Relaxed point defects in AuAg2In3O6 (C2/m)

Each is one defect in a periodic cell, named by the atoms that it adds and removes. Nearby atoms may have rearranged, and its site needn't be the most stable one. Unless it was free, the lattice is the bulk crystal's, which may come from another functional.

One Ag vacancy (Ag11Au6In18O36, charge -1), relaxed in r2SCAN+rVV10:
71
Lattice="0 -9.8311 0 6.6232 -4.9155 6.2947 -10.3685 -4.9155 6.2531" pbc="T T T"
Au -0.001 -9.83 0.001
O -0.015 -9.832 2.033
O 0.006 -6.557 2.023
O 0.006 -3.275 2.023
O -2.828 -8.17 2.114
O -2.801 -4.917 2.102
O -2.828 -1.664 2.114
In -0.941 -11.474 3.132
In -3.777 -9.831 3.14
In 1.904 -9.831 3.128
In -0.94 -8.188 3.132
In 1.917 -6.558 3.125
In -0.928 -4.915 3.119
In 1.916 -3.271 3.123
In -3.792 -6.525 3.222
In -3.793 -3.304 3.221
O -1.835 -13.108 4.241
O 3.787 -13.08 4.224
O 0.938 -11.468 4.174
O -4.73 -11.443 4.217
O -1.863 -9.829 4.24
O 3.754 -9.826 4.235
O -4.729 -8.215 4.215
O 0.939 -8.189 4.174
O -1.834 -6.552 4.24
O 3.787 -6.571 4.225
O -4.722 -4.914 4.233
O 0.955 -4.913 4.163
Ag -7.617 -13.052 6.238
Ag -7.56 -9.826 6.223
Ag -7.616 -6.589 6.236
Au -1.829 -13.099 6.267
Ag 3.799 -13.075 6.314
Ag 0.943 -11.469 6.266
Ag -4.698 -11.398 6.293
Au -1.854 -9.831 6.279
Ag 3.789 -9.837 6.313
Ag -4.695 -8.276 6.292
Ag 0.95 -8.186 6.267
Au -1.828 -6.569 6.266
Ag 3.798 -6.598 6.315
Ag 0.945 -4.91 6.25
O 0.981 -14.748 8.329
O -7.536 -13.108 8.315
O -1.864 -13.091 8.29
O 0.98 -11.483 8.344
O -7.51 -9.832 8.317
O -1.845 -9.831 8.315
O 0.981 -8.181 8.345
O -7.535 -6.556 8.314
O -1.863 -6.567 8.29
O -4.695 -14.744 8.363
O -4.683 -11.446 8.375
O -4.681 -8.213 8.374
In -2.837 -14.744 9.34
In -5.631 -16.354 9.373
In 0.032 -16.382 9.394
In -5.633 -13.132 9.373
In 0.031 -13.111 9.393
In -2.799 -11.465 9.402
In -5.647 -9.828 9.444
In -2.798 -8.193 9.4
In 0.07 -9.83 9.454
O -0.959 -14.745 10.421
O -0.936 -18.009 10.452
O -3.727 -16.395 10.508
O -3.727 -13.092 10.51
O -0.935 -11.481 10.452
O -3.73 -9.827 10.52
Au -3.735 -16.391 12.535
Au -3.734 -13.103 12.536

One Au vacancy (Ag12Au5In18O36, charge -1), relaxed in r2SCAN+rVV10:
71
Lattice="0 -9.8311 0 6.6232 -4.9155 6.2947 -10.3685 -4.9155 6.2531" pbc="T T T"
O -0.011 -9.83 2.05
O -0.001 -6.535 2.026
O 0 -3.298 2.026
O -2.838 -11.474 2.097
O -2.838 -8.19 2.098
O -2.815 -4.917 2.106
In -0.912 -11.433 3.08
In 1.858 -9.831 3.057
In -0.912 -8.228 3.083
In 1.916 -6.549 3.113
In -0.932 -4.916 3.148
In 1.917 -3.283 3.115
In -3.782 -9.83 3.16
In -3.77 -6.559 3.163
In -3.77 -3.271 3.161
O -1.849 -13.083 4.233
O 3.764 -13.097 4.247
O -4.737 -11.468 4.211
O 0.96 -11.498 4.176
O -1.896 -9.83 4.248
O 3.73 -9.831 4.213
O -4.738 -8.191 4.211
O 0.96 -8.162 4.177
O -1.85 -6.576 4.236
O 3.764 -6.567 4.248
O -4.717 -4.913 4.209
O 0.95 -4.915 4.172
Ag -7.479 -13.061 6.231
Ag -7.526 -9.823 6.243
Ag -7.475 -6.605 6.23
Ag -4.695 -14.749 6.291
Au -1.874 -13.084 6.271
Ag 3.73 -13.061 6.317
Ag -4.712 -11.489 6.294
Ag 0.962 -11.474 6.252
Au 6.619 -11.449 6.293
Au -1.874 -9.831 6.274
Ag 3.779 -9.841 6.303
Au -10.367 -8.216 6.252
Ag -4.71 -8.188 6.294
Ag 0.966 -8.175 6.253
Au -1.874 -6.578 6.273
Ag 3.73 -6.602 6.316
Ag 0.948 -4.917 6.255
O 0.971 -14.751 8.337
O -7.51 -13.098 8.299
O -1.897 -13.089 8.309
O 0.991 -11.473 8.335
O -7.477 -9.834 8.333
O -1.85 -9.836 8.299
O 0.99 -8.197 8.336
O -7.51 -6.568 8.3
O -1.896 -6.581 8.311
O -4.696 -14.75 8.375
O -4.706 -11.502 8.37
O -4.706 -8.167 8.37
In -5.663 -16.382 9.432
In 0.023 -16.392 9.385
In -2.813 -14.749 9.398
In -5.663 -13.115 9.434
In 0.022 -13.106 9.382
In 0.036 -9.834 9.388
In -2.833 -11.439 9.464
In -5.606 -9.833 9.489
In -2.833 -8.23 9.464
O -0.931 -14.747 10.44
O -0.908 -11.475 10.449
O -0.909 -8.19 10.449
O -3.746 -16.366 10.52
O -3.745 -13.13 10.521
O -3.735 -9.833 10.494

One In vacancy (Ag12Au6In17O36, charge -3), relaxed in r2SCAN+rVV10:
71
Lattice="0 -9.8311 0 6.6232 -4.9155 6.2947 -10.3685 -4.9155 6.2531" pbc="T T T"
Au -0.013 -3.273 0.014
O 0.083 -6.415 1.95
O 0.083 -9.972 1.95
O -3.016 -8.189 1.99
O -0.036 -3.279 2.044
O -2.834 -4.895 2.075
O -2.832 -1.657 2.075
In -0.935 -11.383 3.135
In -3.691 -9.781 3.141
In 1.82 -9.785 3.127
In -3.693 -6.597 3.142
In 1.819 -6.602 3.128
In -0.936 -5.002 3.133
In 1.875 -3.278 3.107
In -3.747 -3.274 3.161
O -1.836 -13.107 4.225
O 3.772 -13.107 4.206
O -4.723 -11.458 4.198
O 0.962 -11.487 4.194
O 3.782 -9.842 4.208
O -4.749 -8.187 4.232
O 3.781 -6.541 4.209
O -4.725 -4.915 4.199
O 0.96 -4.895 4.194
O -1.955 -9.969 4.318
O 1.142 -8.193 4.278
O -1.955 -6.413 4.318
Ag -7.55 -13.099 6.23
Au -10.324 -11.404 6.231
Ag -7.574 -9.828 6.248
Ag -7.572 -6.543 6.247
Au -10.324 -4.98 6.23
Ag -4.665 -14.751 6.275
Ag 0.966 -14.732 6.27
Au -1.857 -13.105 6.255
Ag 3.7 -13.11 6.277
Ag -4.666 -11.472 6.274
Ag 0.968 -11.466 6.271
Au -1.915 -9.891 6.292
Ag 3.785 -9.831 6.293
Ag -4.689 -8.198 6.292
Ag 1.054 -8.186 6.286
Ag 3.786 -6.564 6.293
Au -1.915 -6.484 6.291
O -7.492 -13.112 8.29
O -1.875 -13.109 8.306
O -7.517 -9.84 8.324
O -1.872 -9.83 8.335
O -7.515 -6.552 8.323
O -1.872 -6.554 8.335
O 0.97 -14.758 8.354
O -4.682 -14.739 8.365
O -4.683 -11.481 8.364
O 0.968 -11.457 8.355
O -4.691 -8.195 8.372
O 0.979 -8.192 8.357
In -5.667 -16.381 9.418
In 0.051 -16.378 9.398
In -2.809 -14.745 9.41
In -5.675 -13.108 9.426
In 0.057 -13.107 9.39
In -2.809 -11.47 9.408
In -5.667 -9.836 9.418
In 0.05 -9.834 9.4
In -2.809 -8.191 9.408
O -0.926 -8.188 10.445
O -3.746 -16.385 10.482
O -0.935 -14.735 10.453
O -3.743 -13.106 10.511
O -0.935 -11.476 10.452
O -3.745 -9.829 10.481

One In vacancy (Ag12Au6In17O36, charge -2, atomic moments summing to 1 μB), relaxed in r2SCAN+rVV10:
71
Lattice="0 -9.8311 0 6.6232 -4.9155 6.2947 -10.3685 -4.9155 6.2531" pbc="T T T"
Au -0.021 -3.275 0.015
O 0.081 -9.975 1.95
O -3.01 -8.194 1.983
O 0.083 -6.414 1.951
O -0.037 -3.281 2.042
O -2.834 -4.898 2.067
O -2.834 -1.66 2.067
In -0.936 -11.384 3.134
In -3.696 -9.787 3.143
In 1.821 -9.787 3.123
In -3.694 -6.594 3.145
In 1.824 -6.597 3.125
In -0.937 -4.999 3.135
In 1.877 -3.276 3.106
In -3.749 -3.276 3.162
O -1.835 -13.103 4.228
O 3.774 -13.105 4.22
O -4.724 -11.46 4.195
O 0.962 -11.485 4.201
O 3.779 -9.838 4.216
O -4.74 -8.187 4.23
O 3.779 -6.54 4.217
O -4.725 -4.913 4.196
O 0.962 -4.893 4.201
O -1.955 -9.968 4.317
O 1.136 -8.19 4.286
O -1.953 -6.41 4.317
Ag -7.556 -13.094 6.231
Au -10.325 -11.386 6.234
Ag -7.563 -9.818 6.25
Ag -7.569 -6.544 6.249
Au -10.326 -4.986 6.232
Ag 0.966 -14.728 6.27
Au -1.849 -13.104 6.255
Ag 3.693 -13.111 6.282
Ag -4.677 -11.481 6.273
Ag 0.972 -11.473 6.271
Au -1.916 -9.91 6.288
Ag 3.78 -9.822 6.292
Ag -4.683 -8.203 6.291
Ag 1.059 -8.185 6.281
Ag 3.785 -6.57 6.293
Au -1.914 -6.479 6.289
Ag -4.669 -4.92 6.273
O 0.972 -14.759 8.346
O -7.5 -13.112 8.292
O -1.872 -13.108 8.302
O 0.972 -11.461 8.347
O -7.517 -9.839 8.327
O -1.873 -9.835 8.33
O 0.976 -8.194 8.342
O -7.516 -6.554 8.326
O -1.873 -6.552 8.331
O -4.684 -14.738 8.364
O -4.684 -11.481 8.362
O -4.693 -8.194 8.371
In -5.665 -16.378 9.417
In 0.048 -16.378 9.398
In -2.808 -14.744 9.409
In -5.675 -13.107 9.422
In 0.058 -13.108 9.395
In -2.809 -11.471 9.41
In -5.664 -9.837 9.418
In 0.048 -9.837 9.4
In -2.808 -8.192 9.408
O -0.924 -8.189 10.445
O -3.745 -16.381 10.487
O -0.932 -14.734 10.455
O -3.745 -13.107 10.517
O -0.932 -11.477 10.453
O -3.744 -9.83 10.485

One interstitial O atom (Ag12Au6In18O37, charge -2), loosely relaxed in r2SCAN+rVV10:
73
Lattice="0 -9.8311 0 6.6232 -4.9155 6.2947 -10.3685 -4.9155 6.2531" pbc="T T T"
Au -0.002 -9.806 0.036
Au -0.009 -6.552 0.013
Au 0.008 -3.313 0.026
O -2.746 -1.65 2.042
O 0.015 -9.815 2.073
O -2.788 -8.156 2.123
O -0.006 -6.55 2.062
O -2.8 -4.941 2.133
O 0.01 -3.291 2.067
In -0.931 -11.467 3.138
In -3.761 -9.825 3.068
In -3.765 -3.273 3.109
In 1.903 -9.823 3.222
In -0.92 -8.177 3.191
In -3.776 -6.552 3.223
In 1.897 -6.552 3.175
In -0.924 -4.92 3.188
In 1.902 -3.275 3.191
O -1.844 -13.11 4.239
O 0.929 -11.467 4.215
O -4.416 -11.445 4.2
O -1.842 -9.819 4.226
O -4.717 -8.204 4.203
O 3.767 -6.559 4.246
O -4.721 -4.9 4.217
O 3.783 -13.097 4.275
O 3.796 -9.834 4.28
O 0.923 -8.171 4.278
O -1.861 -6.547 4.304
O 0.929 -4.918 4.262
O -6.511 -11.576 5.849
Ag -4.719 -14.745 6.289
Ag -7.838 -13.288 6.296
Au -1.883 -13.083 6.268
Ag 3.839 -13.091 6.341
Ag 0.942 -11.457 6.289
Ag -4.377 -11.409 6.338
Au -1.875 -9.871 6.254
Ag 3.845 -9.849 6.348
Ag -7.656 -9.626 6.302
Ag -4.741 -8.242 6.281
Ag -7.556 -6.574 6.271
Ag 3.874 -6.588 6.291
Ag 0.862 -8.09 6.383
Au -1.848 -6.55 6.353
Ag 0.865 -4.981 6.362
O -1.91 -13.065 8.286
O -1.908 -9.888 8.272
O -7.535 -16.377 8.374
O -1.845 -16.385 8.377
O -4.716 -14.751 8.37
O 0.935 -14.832 8.442
O -7.567 -13.137 8.424
O 1.003 -11.47 8.354
O -7.555 -9.805 8.423
O -4.73 -8.199 8.371
O -4.649 -11.462 8.466
O 0.928 -8.108 8.471
In -2.83 -8.201 9.342
In -5.656 -16.384 9.45
In -2.815 -14.749 9.375
In -5.659 -13.101 9.414
In 0.028 -13.123 9.368
In -5.662 -9.838 9.446
In 0.023 -9.831 9.376
In -2.803 -11.472 9.503
In 0.067 -16.41 9.998
O -1.08 -8.393 10.439
O -3.752 -16.39 10.522
O -1.038 -14.578 10.45
O -3.767 -13.14 10.541
O -0.9 -11.478 10.46
O -3.771 -9.814 10.555

One interstitial O atom (Ag12Au6In18O37, charge -1, atomic moments summing to 0.9 μB), loosely relaxed in r2SCAN+rVV10:
73
Lattice="0 -9.8311 0 6.6232 -4.9155 6.2947 -10.3685 -4.9155 6.2531" pbc="T T T"
Au -0.011 -9.815 0.033
Au -0.022 -6.55 0.019
Au -0.011 -3.298 0.023
O 0.005 -9.814 2.072
O -2.787 -8.153 2.121
O -0.011 -6.548 2.066
O -2.798 -4.931 2.129
O 0.004 -3.287 2.066
O -2.761 -1.645 2.051
In -0.933 -11.466 3.143
In -3.757 -9.817 3.076
In -3.761 -3.27 3.123
In 1.897 -9.824 3.212
In -0.923 -8.176 3.195
In 1.895 -6.553 3.174
In -3.774 -6.545 3.206
In -0.927 -4.917 3.189
In 1.898 -3.276 3.194
O -1.849 -13.106 4.25
O 0.927 -11.467 4.22
O -4.452 -11.429 4.212
O -1.849 -9.819 4.233
O -4.712 -8.195 4.202
O 3.779 -6.567 4.229
O -4.718 -4.901 4.214
O 3.785 -13.094 4.269
O 3.792 -9.812 4.256
O 0.93 -8.173 4.274
O -1.866 -6.546 4.313
O 0.93 -4.919 4.26
O -6.466 -11.687 5.877
Ag -7.847 -13.272 6.274
Au -1.875 -13.092 6.281
Ag 3.854 -13.07 6.337
Ag 0.937 -11.46 6.293
Ag -4.394 -11.395 6.308
Au -1.873 -9.853 6.264
Ag 3.867 -9.833 6.335
Ag -7.654 -9.661 6.312
Ag -4.727 -8.197 6.28
Ag -7.563 -6.587 6.275
Ag 3.86 -6.602 6.286
Ag -4.668 -4.95 6.288
Ag 0.87 -8.088 6.386
Au -1.832 -6.547 6.364
Ag 0.861 -4.994 6.366
O -1.901 -13.082 8.304
O -1.9 -9.874 8.285
O -7.542 -16.38 8.373
O -1.817 -16.385 8.397
O -4.695 -14.758 8.372
O -7.582 -13.135 8.383
O 0.99 -11.473 8.358
O -4.649 -11.447 8.418
O -7.554 -9.81 8.416
O -4.727 -8.188 8.368
O 0.929 -14.838 8.457
O 0.927 -8.117 8.485
In -2.836 -8.199 9.35
In -5.661 -16.376 9.448
In -2.811 -14.749 9.404
In -5.659 -13.098 9.375
In 0.026 -13.124 9.387
In -5.662 -9.833 9.438
In 0.019 -9.836 9.398
In -2.808 -11.472 9.491
In 0.059 -16.411 9.924
O -3.756 -16.39 10.528
O -1.015 -14.613 10.486
O -3.777 -13.124 10.534
O -0.912 -11.48 10.468
O -3.772 -9.82 10.547
O -1.085 -8.37 10.464

One interstitial Ag atom (Ag13Au6In18O36, charge +1), loosely relaxed in r2SCAN+rVV10:
73
Lattice="0 -9.8311 0 6.6232 -4.9155 6.2947 -10.3685 -4.9155 6.2531" pbc="T T T"
O 0.032 -9.849 2.036
O 0.042 -6.564 2.014
O 0.005 -3.253 2.02
O -2.774 -11.484 2.146
O -2.785 -8.21 2.118
O -2.789 -4.924 2.108
In 1.938 -9.839 3.145
In -0.888 -8.195 3.118
In 1.946 -6.559 3.125
In -0.892 -4.929 3.101
In 1.939 -3.281 3.133
In -0.893 -11.472 3.178
In -3.739 -9.844 3.183
In -3.728 -6.567 3.18
In -3.735 -3.288 3.185
O 3.803 -13.104 4.247
O 0.99 -11.478 4.198
O 3.811 -9.825 4.232
O 0.985 -8.189 4.177
O -1.805 -6.561 4.24
O 3.808 -6.564 4.242
O -4.673 -4.925 4.238
O 0.981 -4.918 4.164
O -1.782 -13.157 4.265
O -4.703 -11.472 4.272
O -1.796 -9.808 4.263
O -4.676 -8.209 4.252
Ag -7.673 -13.294 6.233
Au -10.338 -11.49 6.242
Ag -8.151 -9.413 6.243
Ag -7.535 -6.522 6.242
Ag -4.642 -14.763 6.306
Au -1.627 -13.311 6.289
Ag 3.809 -13.118 6.329
Ag -3.634 -11.606 6.268
Ag 1.038 -11.482 6.287
Ag 3.802 -9.835 6.316
Au -1.694 -9.701 6.285
Ag -4.676 -8.26 6.317
Ag 1.022 -8.179 6.269
Au 6.499 -8.075 6.284
Au -1.801 -6.569 6.272
Ag 3.81 -6.571 6.338
Au -10.339 -4.938 6.258
Ag 1.035 -4.937 6.262
Ag -6.138 -11.036 6.369
O -1.799 -13.156 8.314
O -7.495 -13.124 8.302
O -4.673 -11.462 8.338
O -7.474 -9.842 8.303
O -1.807 -9.819 8.307
O -7.488 -6.561 8.322
O -1.836 -6.57 8.307
O -4.647 -14.755 8.38
O 1.028 -14.768 8.354
O 1.031 -11.496 8.369
O -4.661 -8.21 8.388
O 1.03 -8.207 8.358
In -5.621 -16.388 9.432
In 0.07 -16.401 9.395
In -2.773 -14.76 9.417
In -5.622 -13.11 9.405
In 0.088 -13.131 9.433
In -2.766 -11.476 9.389
In 0.091 -9.849 9.415
In -2.773 -8.2 9.409
In -5.614 -9.833 9.473
O -3.707 -16.397 10.513
O -0.899 -14.761 10.476
O -3.727 -13.085 10.505
O -0.901 -11.481 10.452
O -3.689 -9.845 10.518
O -0.897 -8.216 10.458

One interstitial Au atom (Ag12Au7In18O36, charge +1), loosely relaxed in r2SCAN+rVV10:
73
Lattice="0 -9.8311 0 6.6232 -4.9155 6.2947 -10.3685 -4.9155 6.2531" pbc="T T T"
Au 0.007 -6.483 0.027
O -0.01 -9.734 2.045
O 0.012 -3.241 2.039
O -2.786 -11.41 2.117
O 0.012 -6.501 2.06
O -2.799 -4.874 2.148
O -2.78 -8.148 2.157
In -0.897 -11.419 3.128
In 1.936 -9.768 3.146
In 1.925 -6.491 3.143
In 1.935 -3.215 3.138
In -3.736 -9.781 3.194
In -0.901 -8.131 3.206
In -3.737 -6.512 3.21
In -0.906 -4.864 3.174
In -3.727 -3.215 3.178
O -4.677 -11.418 4.245
O 0.977 -11.405 4.183
O 0.989 -8.133 4.217
O 3.795 -6.473 4.244
O 0.981 -4.849 4.194
O -1.821 -13.047 4.265
O 3.794 -13.041 4.261
O -1.784 -9.815 4.292
O 3.813 -9.763 4.252
O -4.7 -8.134 4.275
O -1.827 -6.494 4.292
O -4.667 -4.847 4.314
Ag 1.003 -14.689 6.283
Au -4.651 -14.607 6.34
Au 6.447 -14.503 6.315
Au -1.815 -13.05 6.298
Ag -7.536 -13.035 6.268
Ag -4.64 -11.475 6.324
Ag 1.031 -11.406 6.289
Au -1.611 -9.934 6.32
Ag -7.512 -9.767 6.252
Ag 3.814 -9.79 6.346
Ag -3.89 -8.6 6.322
Au 6.582 -8.22 6.308
Ag 1.014 -8.147 6.309
Ag -6.039 -7.197 6.296
Au -1.811 -6.474 6.317
Ag 3.793 -6.482 6.326
Ag -8.431 -6.24 6.273
Ag 3.783 -13.047 6.353
O -7.477 -16.334 8.313
O -1.832 -16.33 8.343
O -1.847 -13.055 8.334
O -7.495 -13.048 8.344
O -7.494 -9.768 8.318
O -1.804 -9.811 8.35
O -4.651 -14.674 8.364
O 1.024 -14.703 8.368
O -4.646 -11.407 8.408
O 1.028 -11.404 8.392
O 1.022 -8.171 8.399
O -4.662 -8.122 8.38
In 0.079 -16.34 9.427
In -2.762 -14.691 9.436
In 0.069 -13.06 9.399
In -5.634 -13.033 9.449
In -5.631 -9.757 9.427
In -2.776 -8.132 9.432
In -5.619 -16.323 9.476
In -2.777 -11.418 9.453
In 0.069 -9.787 9.482
O -0.908 -17.965 10.482
O -3.709 -16.309 10.538
O -0.884 -14.692 10.477
O -3.73 -13.076 10.534
O -0.89 -11.434 10.515
O -3.744 -9.736 10.539

One interstitial In atom (Ag12Au6In19O36, charge +3), loosely relaxed in r2SCAN+rVV10:
73
Lattice="0 -9.8311 0 6.6232 -4.9155 6.2947 -10.3685 -4.9155 6.2531" pbc="T T T"
O -0.043 -9.821 2.004
O -0.057 -6.471 2.009
O -0.053 -3.244 2.037
O -2.865 -11.452 2.105
O -2.846 -8.157 2.085
O -2.853 -4.891 2.128
In -0.973 -8.17 3.113
In 1.859 -3.233 3.131
In -0.988 -11.447 3.159
In -3.803 -9.797 3.155
In 1.857 -9.81 3.155
In -3.807 -6.525 3.166
In 1.851 -6.485 3.188
In -0.984 -4.865 3.198
In -3.827 -3.248 3.178
O 0.927 -8.154 4.149
O 3.738 -13.046 4.223
O 0.901 -11.432 4.181
O -1.886 -9.797 4.247
O 3.726 -9.75 4.217
O -4.734 -8.153 4.227
O 3.728 -6.537 4.223
O 0.903 -4.856 4.208
O -1.912 -13.062 4.277
O -4.748 -11.433 4.261
O -1.834 -6.566 4.271
O -4.783 -4.863 4.283
Ag -7.583 -6.532 6.244
Ag 0.928 -14.687 6.298
Ag -6.022 -13.88 6.268
Ag 3.704 -13.07 6.302
Au -1.868 -13.012 6.301
In -8.549 -12.899 6.263
Ag -4.667 -11.362 6.318
Ag 0.92 -11.433 6.272
Au 6.468 -11.235 6.286
Ag -7.582 -9.776 6.259
Au -1.879 -9.807 6.283
Ag 3.728 -9.796 6.322
Ag -4.719 -8.178 6.289
Ag 0.954 -8.187 6.282
Au 6.564 -8.147 6.309
Au -1.627 -6.728 6.301
Ag 3.72 -6.546 6.317
Ag -3.772 -5.271 6.287
Au 6.549 -4.979 6.287
O -7.62 -13.068 8.129
O -7.569 -16.329 8.298
O -4.737 -14.688 8.339
O -1.889 -13.056 8.329
O -7.576 -9.81 8.322
O -1.898 -9.79 8.333
O -1.842 -6.57 8.345
O 0.945 -14.723 8.377
O -4.726 -11.422 8.386
O 0.953 -11.438 8.354
O -4.741 -8.152 8.367
O 0.893 -8.16 8.402
In -2.867 -8.16 9.342
In -5.704 -16.326 9.392
In -2.834 -14.695 9.398
In -5.667 -13.059 9.443
In 0.022 -13.074 9.42
In -2.836 -11.437 9.421
In -5.71 -9.785 9.424
In 0.005 -9.819 9.401
In 0.018 -16.336 9.474
O -3.801 -16.306 10.514
O -0.98 -14.707 10.485
O -3.771 -13.063 10.535
O -0.961 -11.424 10.481
O -3.787 -9.796 10.525
O -1.047 -17.978 10.662

One interstitial In atom (Ag12Au6In19O36, charge +1), relaxed in r2SCAN+rVV10:
73
Lattice="0 -9.8311 0 6.6232 -4.9155 6.2947 -10.3685 -4.9155 6.2531" pbc="T T T"
O -0.024 -9.852 2.035
O 0.021 -6.557 2.028
O -0.027 -3.256 2.03
O -2.786 -11.475 2.136
O -2.826 -8.191 2.103
O -2.827 -4.924 2.101
In -3.78 -9.832 3.149
In 1.9 -9.831 3.112
In -0.941 -8.186 3.111
In -0.942 -4.924 3.105
In 1.9 -3.273 3.112
In -0.934 -11.471 3.201
In -3.779 -6.556 3.178
In 1.879 -6.554 3.228
In -3.779 -3.283 3.152
O 3.743 -13.081 4.245
O -4.708 -11.47 4.199
O 0.963 -11.468 4.178
O 3.746 -9.851 4.239
O -4.721 -8.196 4.227
O 0.932 -8.22 4.174
O -1.848 -6.554 4.231
O -4.722 -4.914 4.227
O 0.931 -4.884 4.171
O -1.842 -13.145 4.254
O -1.846 -9.798 4.252
O 3.764 -6.554 4.294
Ag -8.026 -13.56 6.193
Ag -3.85 -11.507 6.224
Ag -8.086 -9.347 6.201
Ag -7.496 -6.545 6.223
Ag -4.681 -14.76 6.305
Ag 0.957 -14.721 6.26
Au -1.758 -13.223 6.276
Ag 3.744 -13.08 6.323
Au -10.359 -11.477 6.25
Ag 0.994 -11.47 6.267
Ag 3.739 -9.858 6.319
Au -1.777 -9.731 6.274
Ag -4.682 -8.196 6.306
Ag 0.954 -8.211 6.261
Au 6.5 -8.104 6.304
Au -1.857 -6.558 6.259
Au 6.525 -4.988 6.307
Ag 3.776 -6.569 6.365
In -6.459 -11.429 6.74
O 0.981 -14.755 8.333
O -1.871 -13.113 8.298
O -7.484 -13.04 8.312
O 0.984 -11.477 8.347
O -7.482 -9.9 8.321
O -1.873 -9.833 8.293
O 0.982 -8.197 8.334
O -7.516 -6.554 8.294
O -1.874 -6.557 8.286
O -4.7 -14.734 8.394
O -4.766 -11.47 8.378
O -4.706 -8.214 8.395
In -5.648 -16.386 9.427
In 0.035 -16.389 9.402
In -2.805 -14.754 9.39
In 0.043 -13.117 9.397
In -2.81 -11.471 9.392
In 0.043 -9.833 9.391
In -2.808 -8.189 9.383
In -5.65 -13.13 9.523
In -5.648 -9.808 9.54
O -0.944 -14.733 10.429
O -0.936 -11.471 10.446
O -0.946 -8.213 10.419
O -3.738 -16.387 10.516
O -3.739 -13.087 10.529
O -3.731 -9.85 10.531

One interstitial In atom (Ag12Au6In19O36, charge +2, atomic moments summing to 0.9 μB), loosely relaxed in r2SCAN+rVV10:
73
Lattice="0 -9.8311 0 6.6232 -4.9155 6.2947 -10.3685 -4.9155 6.2531" pbc="T T T"
O -0.04 -9.822 2.021
O -0.058 -6.476 2.03
O -0.052 -3.246 2.04
O -2.855 -11.448 2.109
O -2.85 -8.158 2.086
O -2.845 -4.889 2.124
In -0.973 -8.169 3.114
In 1.861 -3.235 3.136
In -0.981 -11.444 3.159
In -3.803 -9.798 3.153
In 1.862 -9.805 3.173
In -3.804 -6.525 3.164
In 1.856 -6.492 3.198
In -0.978 -4.87 3.195
In -3.818 -3.248 3.174
O 3.742 -13.05 4.224
O -4.744 -11.432 4.249
O 0.901 -11.436 4.192
O -1.891 -9.795 4.243
O 3.74 -9.773 4.238
O -4.739 -8.157 4.223
O 0.906 -8.156 4.177
O 3.739 -6.519 4.243
O 0.905 -4.856 4.216
O -1.907 -13.064 4.273
O -1.85 -6.563 4.262
O -4.768 -4.872 4.267
Ag -7.593 -6.534 6.247
Ag 0.929 -14.691 6.301
Ag -6.072 -13.844 6.259
Ag 3.723 -13.061 6.301
Au -1.863 -13.015 6.296
In -8.515 -12.882 6.271
Ag -4.654 -11.363 6.313
Ag 0.918 -11.438 6.28
Au 6.436 -11.218 6.289
Ag -7.597 -9.764 6.258
Au -1.884 -9.807 6.274
Ag 3.743 -9.794 6.328
Ag -4.716 -8.178 6.285
Ag 0.943 -8.182 6.286
Au 6.573 -8.149 6.308
Au -1.651 -6.707 6.288
Ag 3.751 -6.528 6.326
Ag -3.815 -5.257 6.288
Au 6.543 -4.987 6.288
O -7.605 -13.065 8.245
O -7.573 -16.334 8.313
O -4.739 -14.689 8.334
O -1.894 -13.06 8.32
O -7.576 -9.806 8.33
O -1.904 -9.804 8.312
O -1.851 -6.558 8.322
O 0.942 -14.726 8.377
O -4.728 -11.427 8.384
O 0.951 -11.442 8.36
O -4.738 -8.154 8.359
O 0.922 -8.164 8.385
In -2.859 -8.163 9.341
In -5.697 -16.331 9.392
In -2.838 -14.702 9.389
In -5.681 -13.06 9.445
In 0.011 -13.078 9.422
In -2.841 -11.439 9.416
In -5.702 -9.786 9.424
In -0.003 -9.813 9.4
In 0.01 -16.35 9.462
O -3.798 -16.313 10.501
O -0.984 -14.71 10.477
O -3.774 -13.07 10.531
O -0.967 -11.432 10.473
O -3.785 -9.797 10.516
O -1.02 -17.991 10.564

O in place of one Ag atom (Ag11Au6In18O37, charge -1), loosely relaxed in r2SCAN+rVV10:
72
Lattice="0 -9.8311 0 6.6232 -4.9155 6.2947 -10.3685 -4.9155 6.2531" pbc="T T T"
Au 0.005 -9.829 0.012
Au 0.001 -6.557 0.01
Au 0.009 -3.268 0.015
O -0.011 -9.831 2.041
O -0.022 -6.547 2.041
O -0.017 -3.282 2.046
O -2.814 -11.47 2.108
O -2.821 -8.186 2.114
O -2.859 -4.919 2.171
In -0.931 -11.466 3.141
In -3.786 -9.829 3.148
In 1.914 -9.827 3.119
In -0.933 -8.191 3.138
In 1.916 -6.561 3.094
In 1.915 -3.273 3.112
In -3.78 -6.576 3.218
In -0.938 -4.914 3.151
In -3.777 -3.248 3.198
O 3.774 -13.094 4.233
O 0.942 -11.468 4.174
O -4.734 -11.45 4.215
O -1.873 -9.827 4.233
O -4.739 -8.207 4.222
O 0.938 -8.183 4.171
O 3.769 -6.553 4.235
O -4.789 -4.9 4.217
O 0.954 -4.918 4.163
O -1.859 -13.1 4.25
O 3.732 -9.836 4.29
O -1.858 -6.556 4.254
O -5.159 -4.837 5.694
Ag -7.119 -13.325 6.24
Ag -7.54 -9.811 6.222
Ag -7.385 -6.49 6.228
Au -1.854 -13.096 6.28
Ag 3.802 -13.092 6.315
Ag -4.692 -11.495 6.311
Ag 0.979 -11.482 6.262
Au -1.905 -9.83 6.263
Ag -4.714 -8.226 6.313
Ag 0.992 -8.171 6.254
Au -1.851 -6.563 6.282
Ag 3.8 -6.566 6.313
Ag 0.944 -4.914 6.252
Ag 3.735 -9.843 6.365
O 0.976 -14.751 8.336
O -7.518 -13.113 8.334
O -1.874 -13.095 8.302
O 1.01 -11.47 8.348
O -7.511 -9.829 8.309
O -1.922 -9.837 8.288
O 1.014 -8.192 8.335
O -7.521 -6.558 8.326
O -1.874 -6.563 8.302
O -4.713 -14.741 8.431
O -4.691 -11.465 8.402
O -4.684 -8.202 8.398
In -0.007 -9.829 9.33
In -5.639 -16.356 9.415
In 0.018 -16.389 9.4
In -2.849 -14.747 9.364
In -5.645 -13.135 9.432
In 0.019 -13.111 9.395
In -2.818 -11.476 9.432
In -5.648 -9.829 9.439
In -2.811 -8.187 9.438
O -0.959 -14.745 10.426
O -0.919 -11.461 10.414
O -0.916 -8.208 10.402
O -3.727 -16.397 10.541
O -3.724 -13.094 10.544
O -3.737 -9.831 10.536
